Relaxed structures: P6/mmm YSi2(10-10) on I4/mmm Ba2SnO4(001)

1 cell of YSi2(10-10) on 1 of Ba2SnO4(001), with [1-210] along [010]; the film is strained by +4.2% and +1.9% in the plane and −2.7% along its normal. The learned potential PET-MAD placed the film on the substrate, for up to three pairs of terminations. DFT then relaxed up to 6 Å on each side of the interface, with the rest of the substrate held and the rest of the film rigid, and the same atoms of each slab alone.

The interface (6 Ba, 12 O, 8 Si, 3 Sn and 4 Y atoms), relaxed in r2SCAN+rVV10:
33
Lattice="4.1438 0 0 0 4.1438 0 0 0 46.08" pbc="T T F"
O 4.139 0.004 6.942
Ba 2.072 2.072 7.04
O 2.069 0.001 8.984
Sn 4.14 0.001 8.982
O 4.142 2.074 8.984
Ba 2.067 2.071 10.926
O 4.143 0.005 11.05
O 2.072 2.072 13.547
Ba 0 0 13.671
O 2.072 0 15.618
O 0 2.072 15.618
Sn 2.072 2.072 15.618
Ba 0 0 17.564
O 2.072 2.072 17.689
O 0.002 0.006 20.19
Ba 2.073 2.076 20.329
Sn 0.002 0.006 22.255
O 2.074 0.006 22.282
O 0.002 2.078 22.28
Ba 2.074 2.077 24.285
O 0.003 0.012 24.352
Si 0.001 0.009 26.277
Y 2.076 2.106 27.782
Si 0.003 0.039 28.731
Si 2.073 0.02 29.994
Y 4.142 2.099 31.176
Si 2.072 0.034 32.271
Si 4.143 0.023 33.372
Y 2.065 2.101 34.489
Si 4.139 0.028 35.675
Si 2.071 0.034 36.822
Y 4.137 2.1 38.021
Si 2.06 0.025 39.091

The strained slab of P6/mmm YSi2(10-10) alone (8 Si and 4 Y atoms), relaxed in r2SCAN+rVV10:
12
Lattice="4.1438 0 0 0 4.1438 0 0 0 25.6" pbc="T T F"
Si 4.141 0.047 6.601
Y 2.07 2.118 7.684
Si 4.142 0.047 8.851
Si 2.07 0.046 9.971
Y 4.141 2.12 11.16
Si 2.072 0.053 12.254
Si 4.143 0.042 13.356
Y 2.065 2.12 14.472
Si 4.14 0.047 15.659
Si 2.072 0.053 16.806
Y 4.137 2.119 18.005
Si 2.061 0.044 19.075
